Relaxed structures: Pnma SnS(100) on R-3m KDyS2(10-14)

6 cells of SnS(100) on 3 of KDyS2(10-14), with [012] along [3-2-1-1]; the film is strained by +1.5% and −2.6% in the plane and +0.6% along its normal. The learned potential PET-MAD placed the film on the substrate, for up to three pairs of terminations. DFT then relaxed up to 6 Å on each side of the interface, with the rest of the substrate held and the rest of the film rigid, and the same atoms of each slab alone.

The interface (21 Dy, 21 K, 90 S and 48 Sn atoms), relaxed in r2SCAN+rVV10:
180
Lattice="4.0184 8.6279 0 -8.0367 8.6279 0 0 0 53.76" pbc="T T F"
K -4.013 5.969 6.513
K 0.005 5.969 6.513
S -6.025 8.453 6.508
S -2.007 8.453 6.508
S 2.012 8.453 6.508
K -4.013 14.597 6.513
Dy 0 1.564 6.892
S -2.008 3.482 6.86
Dy -4.018 10.192 6.892
Dy 0 10.192 6.892
S -6.026 12.11 6.86
S -2.008 12.11 6.86
S 0.001 1.685 9.537
S -4.018 10.313 9.537
S 0.001 10.313 9.537
Dy -2.01 3.602 9.609
K -6.026 7.853 9.61
K -2.007 7.853 9.61
K 2.011 7.853 9.61
Dy -6.028 12.23 9.609
Dy -2.01 12.23 9.609
S -4.019 5.452 9.788
S 0 5.452 9.788
S -4.019 14.08 9.788
S -2.009 3.582 12.386
S -6.028 12.21 12.386
S -2.009 12.21 12.386
K 0 1.142 12.567
Dy -4.018 5.456 12.567
Dy 0 5.456 12.567
K -4.018 9.77 12.567
K 0 9.77 12.567
Dy -4.018 14.084 12.567
S -6.028 7.329 12.748
S -2.009 7.329 12.748
S 2.009 7.329 12.748
S -4.018 5.454 15.32
S 0 5.454 15.32
S -4.018 14.082 15.32
K -2.009 3.013 15.501
Dy -6.028 7.327 15.501
Dy -2.009 7.327 15.501
Dy 2.009 7.327 15.501
K -6.028 11.641 15.501
K -2.009 11.641 15.501
S 0 0.573 15.682
S -4.018 9.201 15.682
S 0 9.201 15.682
S -6.028 7.325 18.254
S -2.009 7.325 18.254
S 2.009 7.325 18.254
Dy 0 0.571 18.435
K -4.018 4.885 18.435
K 0 4.885 18.435
Dy -4.018 9.199 18.435
Dy 0 9.199 18.435
K -4.018 13.513 18.435
S -2.009 2.444 18.616
S -6.028 11.072 18.616
S -2.009 11.072 18.616
S 0.001 0.576 21.206
S -4.018 9.187 21.195
S 0 9.194 21.214
Dy -2.011 2.416 21.378
K -6.053 6.768 21.363
K -2.004 6.78 21.365
K 2.034 6.786 21.381
Dy -6.02 11.049 21.369
Dy -2.013 11.05 21.376
S -4.022 4.322 21.496
S 0.006 4.33 21.477
S -4.02 12.934 21.516
S -2.001 2.539 24.118
Dy -4.051 4.386 24.144
Dy 0.038 4.405 24.111
S -6.03 11.126 24.118
S -2.014 11.111 24.131
Dy -4.022 13.009 24.198
K -4.024 8.626 24.301
S -2.031 14.789 24.428
K 0.011 0.122 24.453
S -2.02 6.169 24.501
S 2.039 6.185 24.466
K -0.012 8.67 24.467
Sn -1.296 12.562 27.343
Sn -4.16 15.446 27.346
Sn 0.598 3.947 27.447
Sn -2.021 6.804 27.396
Sn -4.721 9.7 27.489
S -3.938 12.826 27.503
Sn 1.371 9.702 27.563
S -2.004 4.175 27.811
S -4.695 7.053 27.754
S -7.323 9.976 27.779
S -1.255 9.96 27.783
S 1.263 7.042 27.875
S -1.004 12.833 29.935
S 1.065 4.181 29.958
S -4.314 9.978 30.006
S -3.675 15.671 29.963
S 1.713 9.957 30.093
S -1.682 7.054 30.154
Sn -4.336 12.599 30.23
Sn -5.063 6.805 30.308
Sn 0.319 1.009 30.372
Sn -2.403 3.97 30.38
Sn 0.927 6.8 30.422
Sn -1.682 9.647 30.37
Sn -0.211 3.204 33.038
Sn -2.89 6.08 33.038
Sn -5.569 8.956 33.038
Sn 0.458 8.956 33.038
Sn -2.221 11.832 33.038
Sn -4.9 14.708 33.038
S -0.271 5.816 33.392
S -2.95 8.692 33.392
S 3.077 8.692 33.392
S -5.629 11.568 33.392
S 0.398 11.568 33.392
S -2.281 14.444 33.392
S -0.605 2.939 35.633
S -3.284 5.815 35.633
S -5.963 8.691 35.633
S 0.064 8.691 35.633
S -2.614 11.566 35.633
S -5.293 14.443 35.633
Sn 0.125 6.081 35.987
Sn -2.554 8.957 35.987
Sn 3.474 8.957 35.987
Sn -5.233 11.833 35.987
Sn 0.795 11.833 35.987
Sn -1.884 14.709 35.987
Sn 0.633 3.945 38.656
Sn -2.046 6.821 38.656
Sn -4.725 9.697 38.656
Sn 1.303 9.697 38.656
Sn -1.376 12.573 38.656
Sn -4.055 15.449 38.656
S -1.985 4.209 39.005
S -4.664 7.085 39.005
S 1.364 7.085 39.005
S -7.343 9.961 39.005
S -1.315 9.961 39.005
S -3.994 12.837 39.005
S 1.028 4.209 41.249
S -1.651 7.085 41.249
S -4.33 9.96 41.249
S 1.697 9.961 41.249
S -0.982 12.836 41.249
S -3.66 15.713 41.249
Sn 0.298 1.068 41.599
Sn -2.381 3.944 41.599
Sn -5.06 6.82 41.599
Sn 0.968 6.82 41.599
Sn -1.711 9.696 41.599
Sn -4.39 12.572 41.599
Sn -0.292 3.162 44.306
Sn -2.971 6.038 44.306
Sn -5.65 8.914 44.306
Sn 0.378 8.914 44.306
Sn -2.301 11.79 44.306
Sn -4.98 14.666 44.306
S -0.349 5.774 44.664
S -3.028 8.65 44.664
S 3 8.65 44.664
S -5.707 11.526 44.664
S 0.321 11.526 44.664
S -2.358 14.402 44.664
S -0.702 2.894 46.856
S -3.381 5.77 46.856
S 2.647 5.77 46.856
S -6.06 8.646 46.856
S -0.032 8.646 46.856
S -2.711 11.522 46.856
Sn 0.027 6.03 47.233
Sn -2.652 8.906 47.233
Sn 3.376 8.906 47.233
Sn -5.331 11.781 47.233
Sn 0.697 11.781 47.233
Sn -1.982 14.657 47.233

The strained slab of Pnma SnS(100) alone (48 S and 48 Sn atoms), relaxed in r2SCAN+rVV10:
96
Lattice="4.0184 8.6279 0 -8.0367 8.6279 0 0 0 33.6" pbc="T T F"
Sn 0.644 3.938 6.899
Sn -2.035 6.814 6.899
Sn -4.714 9.69 6.899
Sn 1.313 9.69 6.899
Sn -1.366 12.566 6.899
Sn -4.044 15.442 6.899
S -1.971 4.194 7.27
S -4.65 7.071 7.269
S 1.378 7.07 7.269
S -7.329 9.946 7.269
S -1.302 9.946 7.269
S -3.981 12.822 7.269
S 1.03 4.19 9.455
S -1.649 7.066 9.455
S -4.328 9.941 9.455
S 1.699 9.942 9.456
S -0.98 12.817 9.455
S -3.658 15.694 9.455
Sn 0.303 1.047 9.829
Sn -2.376 3.924 9.83
Sn -5.054 6.799 9.829
Sn 0.973 6.8 9.829
Sn -1.706 9.675 9.829
Sn -4.385 12.551 9.829
Sn -0.27 3.158 12.521
Sn -2.949 6.034 12.521
Sn -5.628 8.909 12.521
Sn 0.4 8.909 12.521
Sn -2.279 11.785 12.521
Sn -4.958 14.661 12.521
S -0.33 5.769 12.875
S -3.009 8.645 12.875
S 3.019 8.645 12.875
S -5.688 11.521 12.875
S 0.34 11.521 12.875
S -2.339 14.397 12.875
S -0.664 2.892 15.116
S -3.343 5.768 15.116
S 2.685 5.768 15.116
S -6.022 8.644 15.116
S 0.006 8.644 15.116
S -2.673 11.52 15.116
Sn 0.066 6.034 15.47
Sn -2.612 8.91 15.47
Sn 3.415 8.91 15.47
Sn -5.291 11.786 15.47
Sn 0.736 11.786 15.47
Sn -1.943 14.662 15.47
Sn 0.574 3.899 18.139
Sn -2.104 6.775 18.139
Sn -4.783 9.65 18.139
Sn 1.244 9.65 18.139
Sn -1.435 12.526 18.139
Sn -4.114 15.402 18.139
S -2.043 4.162 18.488
S -4.722 7.038 18.488
S 1.305 7.038 18.488
S -7.401 9.914 18.488
S -1.373 9.914 18.488
S -4.053 12.79 18.488
S 0.969 4.162 20.732
S -1.71 7.038 20.732
S -4.389 9.914 20.732
S 1.639 9.914 20.732
S -1.04 12.79 20.732
S -3.719 15.666 20.732
Sn 0.239 1.021 21.082
Sn -2.44 3.897 21.082
Sn -5.118 6.773 21.082
Sn 0.909 6.773 21.082
Sn -1.77 9.649 21.082
Sn -4.449 12.525 21.082
Sn -0.35 3.115 23.789
Sn -3.029 5.991 23.789
Sn -5.708 8.867 23.789
Sn 0.319 8.867 23.789
Sn -2.359 11.743 23.789
Sn -5.038 14.619 23.789
S -0.407 5.727 24.147
S -3.086 8.603 24.147
S 2.941 8.603 24.147
S -5.765 11.479 24.147
S 0.262 11.479 24.147
S -2.417 14.355 24.147
S -0.76 2.847 26.34
S -3.439 5.723 26.34
S 2.588 5.723 26.34
S -6.118 8.599 26.34
S -0.091 8.599 26.34
S -2.769 11.475 26.34
Sn -0.031 5.983 26.717
Sn -2.71 8.859 26.717
Sn 3.317 8.859 26.717
Sn -5.389 11.735 26.717
Sn 0.638 11.735 26.717
Sn -2.041 14.611 26.717
